Relaxed structures: Li2TeF6

In Li2TeF6, a fraction x of the Li atoms was replaced by Na. Every composition used one cell of 9 atoms with 2 of these sites, and the atoms and the lattice relaxed.

Li2TeF6 (P312), relaxed in LDA (GPAW):
{"group": "P312", "cell": {"a": 5.161, "c": 4.387}, "sites": [["F", "6l", 0.3416, 0.005, 0.2467], ["Li", "1d", "1/3", "2/3", 0.5], ["Li", "1e", "2/3", "1/3", 0], ["Te", "1a", 0, 0, 0]]}

Li2TeF6 (P312), relaxed in WC (SIESTA):
{"group": "P312", "cell": {"a": 5.334, "c": 4.518}, "sites": [["F", "6l", 0.3425, 0.0068, 0.2445], ["Li", "1d", "1/3", "2/3", 0.5], ["Li", "1e", "2/3", "1/3", 0], ["Te", "1a", 0, 0, 0]]}

NaLiTeF6 (P312), unstable to distortion according to a learned potential, relaxed in LDA (GPAW):
{"group": "P312", "cell": {"a": 5.461, "c": 4.336}, "sites": [["F", "6l", 0.3389, 0.0222, 0.2525], ["Li", "1b", 0, 0, 0.5], ["Na", "1c", "1/3", "2/3", 0], ["Te", "1e", "2/3", "1/3", 0]]}

NaLiTeF6 (P312), unstable to distortion according to a learned potential, relaxed in r2SCAN (VASP):
{"group": "P312", "cell": {"a": 5.525, "c": 4.449}, "sites": [["F", "6l", 0.3386, 0.0225, 0.2494], ["Li", "1b", 0, 0, 0.5], ["Na", "1c", "1/3", "2/3", 0], ["Te", "1e", "2/3", "1/3", 0]]}

NaLiTeF6 (P312), unstable to distortion according to a learned potential, relaxed in WC (SIESTA):
{"group": "P312", "cell": {"a": 5.662, "c": 4.463}, "sites": [["F", "6l", 0.3412, 0.0221, 0.2512], ["Li", "1b", 0, 0, 0.5], ["Na", "1c", "1/3", "2/3", 0], ["Te", "1e", "2/3", "1/3", 0]]}

Na2TeF6 (P312), unstable to distortion according to a learned potential, relaxed in LDA (GPAW):
{"group": "P312", "cell": {"a": 5.667, "c": 4.511}, "sites": [["F", "6l", 0.3086, 0.0007, 0.2408], ["Na", "1d", "1/3", "2/3", 0.5], ["Na", "1e", "2/3", "1/3", 0], ["Te", "1a", 0, 0, 0]]}

Na2TeF6 (P312), unstable to distortion according to a learned potential, relaxed in WC (SIESTA):
{"group": "P312", "cell": {"a": 5.859, "c": 4.742}, "sites": [["F", "6l", 0.3083, 0.0025, 0.2364], ["Na", "1d", "1/3", "2/3", 0.5], ["Na", "1e", "2/3", "1/3", 0], ["Te", "1a", 0, 0, 0]]}
